Relaxed point defects in RuZn7Mg24O32 (Pm-3m)

Each is one defect in a periodic cell, named by the atoms that it adds and removes. Nearby atoms may have rearranged, and its site needn't be the most stable one. Unless it was free, the lattice is the bulk crystal's, which may come from another functional.

O in place of one Mg atom (Mg47O65Ru2Zn14, charge -2), loosely relaxed in r2SCAN:
128
Lattice="8.45 8.45 0 8.45 0 -8.45 0 8.45 -8.45" pbc="T T T"
Mg 14.778 14.771 -16.891
O 11.327 10.461 -15.268
O 8.454 8.458 -14.752
Mg 10.645 12.618 -14.772
O 12.695 12.858 -14.774
O 14.814 14.812 -14.789
Mg 14.793 16.883 -14.787
O 10.165 10.671 -14.365
Zn 12.675 12.591 -12.755
O 8.458 6.343 -12.673
O 6.349 8.45 -12.685
Zn 8.478 8.473 -12.683
O 10.581 8.452 -12.651
Mg 6.341 10.564 -12.66
Zn 8.475 12.66 -12.679
O 14.795 12.674 -12.671
Mg 10.576 14.774 -12.675
O 12.685 14.797 -12.664
Mg 14.788 14.779 -12.683
Zn 12.686 16.876 -12.673
O 8.396 10.57 -12.608
O 10.574 12.707 -12.609
Mg 10.626 10.568 -12.51
O 12.677 10.568 -12.484
O 8.457 4.226 -10.568
Mg 4.236 6.341 -10.56
O 6.353 6.336 -10.562
Mg 8.453 6.339 -10.564
O 10.559 6.338 -10.56
O 4.234 8.433 -10.601
O 8.459 8.442 -10.597
Mg 6.335 8.453 -10.554
O 6.368 10.559 -10.588
Mg 14.787 12.672 -10.57
Mg 8.45 14.786 -10.56
O 10.559 14.788 -10.56
Mg 10.583 16.878 -10.584
Mg 10.579 8.433 -10.545
O 12.682 8.441 -10.542
Mg 8.434 10.563 -10.532
O 10.554 10.559 -10.498
Mg 12.705 10.561 -10.506
O 14.818 10.559 -10.534
Mg 6.329 12.67 -10.549
O 8.451 12.683 -10.543
Mg 10.574 12.697 -10.535
O 12.686 12.685 -10.537
O 4.301 10.552 -8.718
Zn 4.237 4.245 -8.46
O 10.567 4.221 -8.467
O 4.235 6.326 -8.464
O 8.456 6.297 -8.456
O 12.679 6.343 -8.459
O 2.158 8.425 -8.509
O 6.315 8.439 -8.457
Zn 12.684 8.426 -8.46
Ru 0.015 8.454 -8.453
Mg 14.8 10.559 -8.461
O 8.45 14.753 -8.453
O 8.488 2.155 -8.445
O 6.354 4.216 -8.448
Zn 8.475 4.226 -8.437
Mg 10.581 6.317 -8.441
Mg 2.129 6.359 -8.447
Mg 6.335 6.351 -8.443
Ru 8.456 8.447 -8.447
O 10.611 8.445 -8.439
O 14.758 8.453 -8.442
Mg 6.301 10.553 -8.399
O 8.467 10.6 -8.45
Mg 10.561 10.563 -8.44
O 12.684 10.562 -8.434
O 6.341 12.675 -8.447
Zn 8.437 12.673 -8.431
O 10.565 12.682 -8.437
Zn 4.233 8.567 -8.34
Zn 4.225 12.537 -8.337
Mg 2.222 8.531 -6.352
O 6.318 2.109 -6.345
Mg 8.318 2.114 -6.344
Mg 2.108 4.238 -6.339
O 4.229 4.216 -6.34
Mg 6.342 4.243 -6.335
O 8.418 4.245 -6.337
O 2.109 6.338 -6.342
Mg 4.24 6.294 -6.34
O 6.364 6.314 -6.339
Mg 8.452 6.332 -6.336
O 10.553 6.341 -6.337
Mg 0.011 6.352 -6.34
Mg 12.685 6.37 -6.339
O 4.275 8.239 -6.331
O 8.467 8.432 -6.299
Mg 10.557 8.436 -6.338
Mg 6.295 8.5 -6.342
O 12.678 8.456 -6.339
O 6.478 10.557 -6.341
Mg 8.46 10.558 -6.339
O 10.564 10.56 -6.343
Mg 12.675 10.561 -6.342
Mg 6.284 12.614 -6.337
O 8.468 12.691 -6.337
O 4.23 2.114 -4.255
Zn 4.237 8.548 -4.329
Mg 6.276 10.562 -4.293
O 2.113 4.229 -4.237
Zn 4.231 4.248 -4.216
O 6.34 4.225 -4.226
O 4.23 6.326 -4.211
Mg 6.332 6.346 -4.23
O 8.451 6.335 -4.217
Mg 2.13 6.36 -4.235
O 10.562 8.445 -4.237
O 6.345 8.451 -4.219
Zn 8.438 8.454 -4.24
O 8.464 10.563 -4.222
Mg 10.557 10.561 -4.243
Zn 8.442 12.671 -4.243
O 2.106 2.109 -2.178
Mg 4.263 2.107 -2.201
O 8.457 8.447 -2.159
Mg 2.13 4.239 -2.128
O 4.227 4.236 -2.139
Mg 4.233 6.334 -2.109
O 6.348 6.341 -2.107
Mg 6.334 8.451 -2.12
Mg 8.446 10.56 -2.135
Mg 2.182 2.105 -0.164

O in place of one Mg atom (Mg47O65Ru2Zn14, charge -4), loosely relaxed in r2SCAN:
128
Lattice="8.45 8.45 0 8.45 0 -8.45 0 8.45 -8.45" pbc="T T T"
Mg 10.515 10.532 -16.874
Zn 12.628 12.646 -16.864
O 10.721 10.496 -14.855
O 8.449 8.259 -14.787
Mg 10.514 8.478 -14.819
Mg 12.664 10.578 -14.773
O 12.737 12.676 -14.796
Mg 14.769 12.68 -14.791
O 14.774 14.76 -14.805
Mg 6.812 10.58 -12.912
Mg 10.077 10.581 -12.917
Zn 8.446 8.289 -12.767
O 8.449 6.29 -12.683
O 6.3 8.384 -12.714
O 10.596 8.386 -12.714
Zn 12.627 8.487 -12.706
O 12.737 10.556 -12.675
Mg 14.769 10.56 -12.672
Zn 12.607 12.622 -12.729
O 10.589 12.702 -12.65
O 14.789 12.667 -12.684
O 12.663 14.777 -12.683
Mg 14.74 14.767 -12.695
O 8.446 10.01 -12.099
O 8.45 4.218 -10.611
O 6.314 6.305 -10.596
Mg 8.449 6.309 -10.591
O 10.585 6.306 -10.594
O 4.237 8.436 -10.569
O 12.661 8.436 -10.57
Mg 2.138 8.452 -10.57
Mg 6.395 8.469 -10.601
Mg 10.503 8.472 -10.602
Mg 14.761 8.45 -10.571
O 14.774 10.545 -10.592
Mg 4.27 10.551 -10.592
Mg 12.627 10.551 -10.593
Mg 6.315 12.638 -10.565
Mg 10.584 12.638 -10.566
O 12.663 12.668 -10.574
Mg 14.741 12.656 -10.585
O 10.558 14.791 -10.559
Mg 12.687 14.778 -10.573
O 6.33 10.568 -10.458
O 10.566 10.569 -10.46
O 8.45 12.692 -10.528
O 8.45 8.283 -10.434
Mg 8.449 10.497 -10.341
O 8.452 2.114 -8.642
Zn 8.448 4.134 -8.612
O 8.447 6.467 -8.617
O 6.301 4.187 -8.518
O 10.597 4.187 -8.515
O 4.237 6.332 -8.465
O 12.661 6.332 -8.465
O 2.155 8.423 -8.481
Zn 4.248 8.448 -8.453
Zn 12.65 8.449 -8.453
O 14.743 8.418 -8.481
O 4.24 10.544 -8.468
O 12.658 10.544 -8.469
Mg 6.385 2.081 -8.424
Zn 4.271 4.196 -8.414
Mg 2.137 6.331 -8.449
Mg 6.395 6.299 -8.431
Mg 10.503 6.301 -8.43
Mg 14.76 6.33 -8.45
O 6.301 8.449 -8.45
Ru 8.449 8.503 -8.398
O 10.597 8.454 -8.449
Mg 6.313 10.562 -8.427
Mg 10.587 10.563 -8.429
O 6.33 12.685 -8.444
Zn 8.449 12.698 -8.439
O 10.569 12.684 -8.444
O 8.447 14.727 -8.446
O 8.452 10.679 -8.345
O 8.446 4.802 -6.893
Mg 6.384 0.027 -6.369
O 6.178 2.046 -6.406
O 2.125 6.31 -6.355
Mg 4.271 6.309 -6.35
Mg 12.627 6.308 -6.35
Mg 8.449 6.56 -6.402
O 4.24 8.432 -6.357
O 12.658 8.432 -6.358
Mg 8.449 14.741 -6.36
Mg 4.236 2.127 -6.324
Mg 6.813 3.989 -6.321
Mg 10.08 3.989 -6.321
Mg 2.13 4.23 -6.34
O 4.164 4.226 -6.345
O 6.33 6.443 -6.333
O 10.566 6.443 -6.332
Mg 6.312 8.474 -6.339
Mg 10.587 8.474 -6.339
O 6.341 10.568 -6.333
Mg 8.45 10.589 -6.312
O 10.56 10.569 -6.334
O 8.449 12.678 -6.321
O 8.45 8.556 -6.222
O 8.451 3.064 -5.388
Zn 4.27 0.036 -4.255
Zn 4.289 4.174 -4.277
Mg 6.314 6.336 -4.263
Mg 10.583 6.335 -4.263
Mg 2.131 2.11 -4.222
O 4.165 2.106 -4.224
O 2.111 4.217 -4.234
O 6.307 4.251 -4.199
Mg 2.157 6.319 -4.245
O 4.235 6.328 -4.233
O 8.449 6.373 -4.208
O 6.331 8.456 -4.217
Zn 8.45 8.462 -4.203
O 10.57 8.457 -4.216
O 8.45 10.581 -4.223
Zn 8.45 12.666 -4.236
Zn 8.447 4.372 -4.08
O 8.45 8.455 -2.174
Mg 8.45 10.542 -2.16
O 2.125 2.097 -2.142
Mg 2.157 4.207 -2.133
O 4.235 4.219 -2.123
Mg 4.212 6.329 -2.123
O 6.341 6.34 -2.111
Mg 8.449 6.372 -2.079
Ru 8.448 8.437 -0.013

O in place of one Mg atom (Mg47O65Ru2Zn14, charge -3, atomic moments summing to 0.9 μB), loosely relaxed in r2SCAN:
128
Lattice="8.45 8.45 0 8.45 0 -8.45 0 8.45 -8.45" pbc="T T T"
Mg 10.502 10.538 -16.857
Zn 12.641 12.651 -16.88
O 8.449 8.26 -14.786
Mg 10.5 8.494 -14.814
O 10.744 10.511 -14.84
O 12.697 12.678 -14.795
Mg 14.767 12.677 -14.792
O 14.773 14.759 -14.801
Zn 8.447 8.361 -12.77
Mg 6.591 10.563 -12.827
Mg 10.3 10.565 -12.829
O 8.449 6.309 -12.677
O 6.305 8.405 -12.698
O 10.591 8.405 -12.699
Zn 12.64 8.473 -12.701
O 12.699 10.557 -12.673
Mg 14.768 10.559 -12.674
Zn 12.63 12.641 -12.709
O 10.589 12.697 -12.654
O 14.783 12.667 -12.684
O 12.667 14.781 -12.678
Mg 14.757 14.778 -12.694
O 8.446 10.174 -12.248
O 8.449 4.225 -10.592
O 6.32 6.314 -10.587
Mg 8.448 6.321 -10.58
O 10.578 6.315 -10.587
O 4.23 8.437 -10.568
O 12.667 8.437 -10.569
Mg 2.127 8.454 -10.566
Mg 6.367 8.454 -10.589
Mg 10.53 8.455 -10.591
Mg 14.772 8.453 -10.567
O 14.774 10.55 -10.592
Mg 4.251 10.552 -10.582
Mg 12.647 10.553 -10.582
Mg 6.319 12.647 -10.565
Mg 10.579 12.647 -10.564
O 12.667 12.673 -10.569
Mg 14.758 12.657 -10.573
O 10.555 14.788 -10.563
Mg 12.68 14.782 -10.568
O 8.449 8.337 -10.496
O 6.329 10.56 -10.503
O 10.568 10.56 -10.504
O 8.449 12.683 -10.542
Mg 8.449 10.502 -10.411
O 8.451 2.116 -8.641
O 8.447 6.405 -8.564
Zn 8.45 4.133 -8.542
O 6.307 4.201 -8.496
O 10.593 4.204 -8.497
O 4.23 6.333 -8.464
O 12.667 6.333 -8.464
O 2.154 8.429 -8.475
O 6.301 8.444 -8.455
O 10.597 8.448 -8.456
O 14.744 8.424 -8.475
Zn 12.667 8.452 -8.451
O 4.247 10.547 -8.475
O 12.652 10.547 -8.476
Mg 6.4 2.085 -8.408
Zn 4.258 4.2 -8.429
Mg 2.125 6.335 -8.447
Mg 6.367 6.31 -8.447
Mg 10.529 6.313 -8.447
Mg 14.77 6.333 -8.447
Zn 4.23 8.452 -8.449
Ru 8.449 8.474 -8.427
Mg 6.32 10.555 -8.444
O 8.451 10.649 -8.387
Mg 10.58 10.558 -8.444
O 6.332 12.675 -8.448
Zn 8.449 12.686 -8.44
O 10.565 12.677 -8.448
O 8.446 14.72 -8.447
O 8.452 4.653 -6.728
Mg 6.398 0.043 -6.364
O 6.156 2.061 -6.39
O 2.125 6.309 -6.351
Mg 8.45 6.491 -6.4
O 4.247 8.425 -6.354
O 12.653 8.426 -6.355
Mg 8.449 14.738 -6.352
Mg 6.598 4.072 -6.337
Mg 10.307 4.075 -6.337
Mg 2.13 4.227 -6.342
O 4.2 4.228 -6.344
Mg 4.252 6.319 -6.348
Mg 12.647 6.319 -6.349
O 6.331 6.396 -6.341
O 10.569 6.398 -6.341
Mg 6.32 8.456 -6.345
O 8.45 8.515 -6.253
Mg 10.58 8.457 -6.345
Mg 4.233 10.562 -6.339
O 6.338 10.563 -6.337
Mg 8.45 10.574 -6.327
O 10.561 10.563 -6.337
Mg 12.666 10.562 -6.34
O 8.449 12.666 -6.325
O 8.451 3.021 -5.431
Zn 4.257 0.021 -4.25
Zn 4.269 4.191 -4.26
Mg 6.319 6.337 -4.254
Mg 10.579 6.336 -4.254
Mg 2.131 2.109 -4.223
O 4.202 2.106 -4.223
O 2.115 4.217 -4.234
O 6.31 4.246 -4.204
Mg 2.14 6.328 -4.244
O 4.231 6.331 -4.228
O 8.449 6.359 -4.219
O 6.333 8.452 -4.225
Zn 8.449 8.462 -4.215
O 10.566 8.453 -4.224
O 8.45 10.578 -4.235
Zn 8.449 12.672 -4.23
Zn 8.449 4.345 -4.106
O 8.45 8.454 -2.181
Mg 8.45 10.549 -2.163
O 2.125 2.101 -2.141
Mg 2.141 4.208 -2.124
O 4.232 4.223 -2.12
Mg 4.218 6.333 -2.119
O 6.343 6.338 -2.113
Mg 8.449 6.366 -2.085
Ru 8.449 8.445 -0.006

O in place of one Zn atom (Mg48O65Ru2Zn13, charge -2), loosely relaxed in r2SCAN:
128
Lattice="8.45 8.45 0 8.45 0 -8.45 0 8.45 -8.45" pbc="T T T"
Mg 8.438 6.361 -14.773
Mg 8.463 10.569 -14.792
O 10.559 10.59 -14.772
Mg 10.568 12.677 -14.785
O 12.676 12.689 -14.768
Mg 12.675 14.782 -14.776
O 14.786 14.796 -14.787
O 8.438 8.472 -14.745
Zn 8.453 4.233 -12.676
O 8.453 6.344 -12.68
Mg 6.353 6.351 -12.676
Mg 10.553 6.358 -12.68
O 6.364 8.467 -12.697
Zn 8.446 8.474 -12.676
O 8.446 10.593 -12.671
Mg 10.565 10.571 -12.679
O 12.675 10.596 -12.655
O 10.547 12.693 -12.671
Zn 12.685 12.668 -12.681
O 14.811 12.676 -12.682
O 12.679 14.773 -12.69
O 10.521 8.468 -12.648
Zn 12.671 8.473 -12.637
O 4.236 8.454 -10.706
Mg 6.343 4.238 -10.553
O 8.471 4.225 -10.577
O 6.414 6.35 -10.621
O 10.564 6.348 -10.565
Mg 4.248 6.396 -10.604
Mg 8.466 6.351 -10.586
O 8.453 8.466 -10.598
Mg 10.55 8.461 -10.562
O 12.668 8.45 -10.581
O 6.335 10.572 -10.566
Mg 8.433 10.566 -10.557
Mg 12.678 10.562 -10.581
O 14.797 10.551 -10.559
O 12.679 12.626 -10.619
O 8.449 12.687 -10.561
Mg 10.577 12.698 -10.559
O 10.562 14.797 -10.553
Mg 2.187 8.46 -10.474
Mg 6.288 8.451 -10.515
Mg 4.226 10.509 -10.508
O 10.553 10.571 -10.549
O 4.641 5.921 -8.731
Mg 6.369 2.097 -8.453
O 6.436 4.159 -8.461
Zn 8.477 4.209 -8.456
O 8.497 6.309 -8.452
Mg 10.566 6.335 -8.451
Mg 6.478 6.408 -8.465
O 6.412 8.455 -8.455
Mg 10.537 10.558 -8.451
Zn 4.228 12.66 -8.45
O 6.349 12.686 -8.451
O 8.47 2.149 -8.446
O 10.546 4.239 -8.45
O 12.668 6.309 -8.449
Mg 14.776 6.334 -8.448
Zn 12.66 8.432 -8.446
O 14.651 8.437 -8.449
O 1.957 8.531 -8.432
Ru 8.489 8.468 -8.449
O 10.658 8.45 -8.448
Ru 16.824 8.478 -8.447
Mg 2.17 10.532 -8.443
Mg 6.272 10.503 -8.448
O 8.441 10.613 -8.45
O 12.67 10.552 -8.449
O 4.223 10.672 -8.445
Zn 12.652 12.535 -8.443
Zn 8.427 12.675 -8.449
O 10.55 12.702 -8.447
O 8.406 14.755 -8.449
Mg 10.445 14.882 -8.434
O 3.827 7.027 -8.192
Mg 6.334 4.251 -6.37
Mg 2.168 8.471 -6.385
Mg 6.261 8.463 -6.396
Mg 4.223 10.522 -6.377
Mg 6.338 0.01 -6.338
Mg 4.225 2.117 -6.324
O 6.335 2.12 -6.343
O 8.455 4.243 -6.329
Mg 2.106 4.257 -6.337
O 4.218 4.25 -6.347
O 2.048 6.346 -6.291
O 10.564 6.347 -6.337
Mg 4.204 6.443 -6.322
O 6.344 6.355 -6.348
Mg 8.457 6.357 -6.328
O 8.449 8.458 -6.299
Mg 10.556 8.455 -6.334
O 12.67 8.453 -6.312
O 6.341 10.571 -6.335
Mg 8.435 10.56 -6.342
O 10.561 10.571 -6.35
Mg 6.333 12.669 -6.341
O 8.445 12.679 -6.34
O 4.219 8.509 -6.134
Zn 4.227 0.023 -4.234
Mg 2.117 2.114 -4.217
Mg 6.334 2.12 -4.222
O 4.226 2.154 -4.246
O 2.107 4.23 -4.228
Zn 4.225 4.238 -4.232
O 6.344 4.239 -4.235
Zn 8.448 4.24 -4.227
O 4.222 6.324 -4.214
O 8.45 6.345 -4.223
Mg 6.335 6.356 -4.234
Mg 10.563 6.356 -4.217
O 6.373 8.454 -4.204
Zn 8.452 8.47 -4.218
O 10.539 8.458 -4.238
Mg 6.337 10.56 -4.229
O 8.455 10.578 -4.227
Mg 0.02 2.105 -2.104
O 2.12 2.123 -2.12
Mg 2.124 4.22 -2.115
O 4.226 4.238 -2.132
Mg 6.329 4.222 -2.11
Mg 4.222 6.331 -2.122
O 6.333 6.343 -2.112
Mg 8.445 6.356 -2.117
Mg 6.345 8.451 -2.11
O 8.455 8.453 -2.145

O in place of one Zn atom (Mg48O65Ru2Zn13, charge -4), loosely relaxed in r2SCAN:
128
Lattice="8.45 8.45 0 8.45 0 -8.45 0 8.45 -8.45" pbc="T T T"
Mg 8.42 6.386 -14.774
O 8.361 8.46 -14.783
Mg 8.489 10.521 -14.822
O 10.601 10.565 -14.805
Mg 10.593 12.665 -14.761
O 12.682 12.684 -14.765
Mg 14.778 12.681 -14.767
Mg 12.67 14.775 -14.775
O 14.767 14.783 -14.786
O 12.673 14.782 -12.753
Zn 8.435 4.253 -12.664
O 8.439 6.354 -12.682
Zn 12.658 8.426 -12.654
O 6.364 8.463 -12.686
Zn 8.481 8.457 -12.737
Mg 10.585 10.523 -12.712
O 8.46 10.566 -12.685
O 12.679 10.597 -12.661
Mg 14.775 10.57 -12.655
O 10.555 12.677 -12.665
O 14.796 12.69 -12.651
Zn 12.679 16.866 -12.657
Mg 6.293 6.353 -12.616
O 10.538 8.453 -12.615
Zn 12.687 12.717 -12.607
Mg 10.616 14.802 -12.614
O 4.248 8.528 -10.698
Mg 8.449 2.129 -10.552
O 8.483 4.249 -10.599
O 10.567 6.345 -10.566
O 6.42 6.399 -10.56
Mg 8.474 6.355 -10.598
Mg 10.545 8.449 -10.573
O 12.659 8.44 -10.587
Mg 14.779 8.446 -10.562
O 8.46 8.471 -10.599
Mg 12.669 10.535 -10.597
O 14.776 10.531 -10.561
O 6.353 10.583 -10.573
Mg 8.449 10.563 -10.575
O 12.638 12.549 -10.601
O 8.445 12.679 -10.57
Mg 10.587 12.7 -10.567
Mg 2.166 8.49 -10.491
Mg 6.319 8.475 -10.536
Mg 4.23 10.539 -10.531
O 10.543 10.548 -10.542
O 10.531 14.803 -10.532
Mg 6.261 4.293 -10.429
Mg 4.203 6.698 -9.899
O 1.721 8.702 -8.581
O 8.49 2.132 -8.463
Zn 8.537 4.189 -8.456
O 10.559 4.25 -8.457
O 4.906 5.626 -8.481
Mg 10.579 6.33 -8.451
O 12.649 6.288 -8.451
O 6.414 8.469 -8.452
Ru 16.687 8.502 -8.484
O 8.427 10.609 -8.45
O 4.226 10.68 -8.452
Zn 12.569 12.458 -8.474
O 6.344 12.683 -8.454
O 8.352 14.76 -8.462
O 6.632 3.994 -8.438
O 8.549 6.32 -8.445
Mg 14.746 6.328 -8.447
Mg 6.569 6.414 -8.442
O 10.648 8.439 -8.443
Zn 12.615 8.432 -8.441
O 14.542 8.382 -8.426
Ru 8.503 8.466 -8.45
Mg 6.27 10.504 -8.45
Mg 10.51 10.544 -8.448
O 12.64 10.52 -8.44
Mg 14.828 10.498 -8.449
Zn 4.241 12.661 -8.448
Zn 8.41 12.677 -8.45
O 10.499 12.671 -8.448
Mg 10.372 14.885 -8.447
O 3.513 7.411 -8.213
Mg 4.3 6.431 -6.754
Mg 2.473 8.391 -6.775
Mg 6.326 4.235 -6.44
Mg 6.316 8.463 -6.369
Mg 4.252 10.54 -6.353
Mg 4.22 2.108 -6.304
O 6.322 2.088 -6.334
O 4.201 4.168 -6.297
O 8.508 4.22 -6.303
Mg 2.109 4.268 -6.332
O 2.011 6.321 -6.325
Mg 8.493 6.335 -6.3
O 10.571 6.345 -6.334
O 6.436 6.357 -6.325
Mg 14.754 8.445 -6.328
O 8.469 8.464 -6.297
Mg 10.555 8.451 -6.31
O 12.643 8.454 -6.297
O 6.36 10.589 -6.331
Mg 8.435 10.574 -6.331
O 10.542 10.561 -6.345
O 8.427 12.68 -6.336
O 4.348 8.534 -6.111
Zn 4.234 4.253 -4.267
Mg 6.316 6.348 -4.265
Mg 2.141 6.385 -4.297
Mg 2.12 2.129 -4.218
O 4.226 2.138 -4.235
Mg 6.337 2.115 -4.243
O 2.097 4.243 -4.241
O 6.36 4.228 -4.241
Zn 8.456 4.225 -4.245
O 4.233 6.317 -4.188
O 8.472 6.338 -4.209
O 6.391 8.452 -4.193
Zn 8.448 8.467 -4.209
O 10.532 8.464 -4.223
O 8.45 10.587 -4.228
O 2.124 2.171 -2.154
Mg 2.125 4.242 -2.155
O 8.424 8.469 -2.171
O 4.233 4.239 -2.14
Mg 6.334 4.225 -2.13
Mg 4.218 6.326 -2.134
O 6.325 6.335 -2.115
Mg 8.431 6.364 -2.125
Mg 2.162 2.149 -0.031

O in place of one Zn atom (Mg48O65Ru2Zn13, charge -3, atomic moments summing to 0.9 μB), loosely relaxed in r2SCAN:
128
Lattice="8.45 8.45 0 8.45 0 -8.45 0 8.45 -8.45" pbc="T T T"
Mg 8.44 6.361 -14.775
Mg 6.337 8.448 -14.785
O 8.442 8.46 -14.761
Mg 8.475 10.554 -14.802
O 10.582 10.603 -14.776
Mg 10.58 12.684 -14.761
O 12.684 12.692 -14.763
Mg 14.785 12.674 -14.777
Mg 12.676 14.78 -14.769
O 14.783 14.79 -14.786
Zn 8.451 4.238 -12.668
O 8.456 6.342 -12.683
O 6.382 8.455 -12.695
Zn 8.466 8.458 -12.701
O 10.537 8.454 -12.666
O 8.456 10.575 -12.676
Mg 10.576 10.551 -12.697
O 12.68 10.589 -12.661
Mg 14.785 10.561 -12.668
O 10.554 12.681 -12.665
O 14.807 12.68 -12.663
O 12.677 14.769 -12.7
Zn 12.679 16.877 -12.68
Mg 6.316 6.349 -12.637
Zn 12.685 12.695 -12.639
Mg 10.593 14.806 -12.626
O 4.262 8.503 -10.733
O 8.474 4.235 -10.583
Mg 8.468 6.349 -10.586
O 10.568 6.348 -10.569
O 6.397 6.358 -10.568
Mg 10.553 8.45 -10.578
O 12.663 8.445 -10.592
O 8.458 8.461 -10.601
Mg 12.676 10.549 -10.592
O 14.786 10.541 -10.561
O 6.348 10.574 -10.567
Mg 8.44 10.56 -10.566
O 10.552 10.553 -10.554
O 12.663 12.612 -10.593
O 8.446 12.677 -10.564
Mg 10.579 12.683 -10.57
O 10.528 14.776 -10.551
Mg 6.319 4.247 -10.514
Mg 6.301 8.458 -10.519
Mg 4.232 10.529 -10.528
Mg 2.218 8.465 -10.411
Mg 4.221 6.513 -10.232
O 8.455 2.149 -8.45
Zn 8.488 4.209 -8.45
O 10.548 4.256 -8.451
O 12.661 6.305 -8.451
Mg 14.765 6.331 -8.451
Ru 16.757 8.49 -8.451
O 1.825 8.732 -8.465
O 4.231 10.697 -8.45
Zn 12.661 12.494 -8.451
Zn 4.246 12.679 -8.451
O 6.354 12.687 -8.451
Zn 8.417 12.66 -8.45
O 8.386 14.753 -8.451
Mg 10.408 14.759 -8.451
Mg 6.376 2.076 -8.449
O 6.511 4.093 -8.449
O 4.689 5.818 -8.443
O 8.511 6.311 -8.45
Mg 10.568 6.336 -8.45
Mg 6.486 6.383 -8.448
O 3.478 7.445 -8.431
O 10.656 8.444 -8.45
Zn 12.645 8.431 -8.449
O 14.602 8.41 -8.448
O 6.411 8.456 -8.448
Ru 8.487 8.461 -8.449
Mg 6.272 10.5 -8.448
Mg 10.531 10.549 -8.45
O 12.663 10.536 -8.449
O 8.435 10.603 -8.449
O 10.515 12.662 -8.45
Mg 4.225 6.497 -6.642
Mg 2.241 8.454 -6.524
Mg 6.323 4.247 -6.384
Mg 6.3 8.461 -6.379
Mg 4.236 10.53 -6.372
Mg 4.228 2.099 -6.307
O 6.339 2.093 -6.337
Mg 2.13 4.234 -6.33
O 4.216 4.161 -6.304
O 8.478 4.233 -6.317
O 2.074 6.322 -6.346
Mg 8.471 6.348 -6.313
O 10.569 6.348 -6.331
O 6.402 6.36 -6.329
Mg 10.554 8.45 -6.32
O 12.663 8.446 -6.307
O 8.46 8.461 -6.295
O 6.35 10.579 -6.331
Mg 8.44 10.562 -6.333
O 10.553 10.553 -6.346
O 8.446 12.678 -6.337
O 4.269 8.505 -6.16
Zn 4.235 4.244 -4.259
Mg 6.319 6.349 -4.262
Mg 2.14 6.359 -4.274
Mg 2.125 2.107 -4.207
O 4.231 2.135 -4.237
Mg 6.336 2.111 -4.23
O 2.102 4.232 -4.236
O 6.359 4.228 -4.236
Zn 8.453 4.234 -4.234
O 4.228 6.319 -4.209
O 8.459 6.341 -4.215
Zn 4.225 8.431 -4.217
O 6.383 8.455 -4.203
Zn 8.463 8.459 -4.2
O 10.536 8.455 -4.227
O 8.455 10.578 -4.224
Mg 0.02 2.109 -2.099
O 2.127 2.159 -2.132
Mg 2.127 4.237 -2.141
O 4.234 4.242 -2.139
Mg 6.335 4.221 -2.124
Mg 4.225 6.33 -2.135
O 6.333 6.337 -2.116
Mg 8.44 6.359 -2.125
Mg 6.337 8.446 -2.114
O 8.441 8.461 -2.142
Mg 2.176 2.18 -0.004
